Relaxed surfaces of HfTa3C4 (Cmmm)

Miller indices refer to the conventional cell with roughly a = 9.0 Å, b = 6.4 Å, c = 3.2 Å. A slab's termination, or an adsorbate's site, needn't be the most stable one. Unless it was free, the lattice is the bulk crystal's, which may come from another functional.

A (100) slab (12 C, 3 Hf and 9 Ta atoms), relaxed in r2SCAN with the first 8 atoms held:
24
Lattice="3.1836 0 0 0 6.3717 0 0 0 26.2625" pbc="T T F"
C 0 0 12.047
Ta 1.592 1.593 12.021
C 0 3.186 11.995
Ta 1.592 4.779 12.021
Ta 0 0 14.268
C 1.592 1.556 14.268
Hf 0 3.186 14.268
C 1.592 4.815 14.268
C 0 0 7.472
C 0 3.186 7.482
Ta 1.592 1.602 7.668
Ta 1.592 4.77 7.668
Hf 0 0 9.808
C 1.592 1.62 9.759
Ta 0 3.186 9.792
C 1.592 4.752 9.759
C 0 0 16.525
Ta 1.592 1.529 16.485
Ta 1.592 4.843 16.485
C 0 3.186 16.556
Ta 0 3.186 18.61
Hf 0 0 18.726
C 1.592 1.65 18.796
C 1.592 4.722 18.796

A (021) slab (20 C, 5 Hf and 15 Ta atoms), relaxed in r2SCAN:
40
Lattice="6.3628 0 0 0.0132 6.3628 0 0 0 24.0593" pbc="T T F"
C 1.566 1.563 7.475
C 4.802 1.565 7.498
C 1.575 4.799 7.498
C 4.809 4.799 7.492
Hf 3.187 3.18 7.554
Ta 0.004 0.004 7.664
Ta 6.364 3.192 7.679
Ta 3.205 6.357 7.679
C 6.363 6.35 9.733
Hf 1.609 1.606 9.818
Ta 4.756 1.621 9.794
C 3.205 3.198 9.767
C 6.36 3.2 9.781
Ta 1.631 4.753 9.794
Ta 4.769 4.759 9.798
C 3.214 6.354 9.781
Hf 0.004 0.004 12.03
Ta 3.186 0.004 12.03
C 4.763 1.612 12.03
Ta 0.011 3.186 12.03
Ta 3.192 3.186 12.03
C 1.622 4.76 12.03
C 4.772 4.762 11.999
C 1.613 1.61 12.061
Hf 4.776 4.766 14.241
C 0.022 0.022 14.326
C 3.171 0.018 14.278
Ta 1.616 1.613 14.261
Ta 4.754 1.619 14.265
C 0.025 3.171 14.278
C 3.18 3.173 14.292
Ta 1.629 4.751 14.265
Ta 0.005 0.005 16.396
Ta 3.18 0.015 16.381
Ta 0.021 3.18 16.381
Hf 3.198 3.191 16.506
C 1.576 1.573 16.567
C 4.81 1.573 16.561
C 1.583 4.807 16.561
C 4.819 4.809 16.584
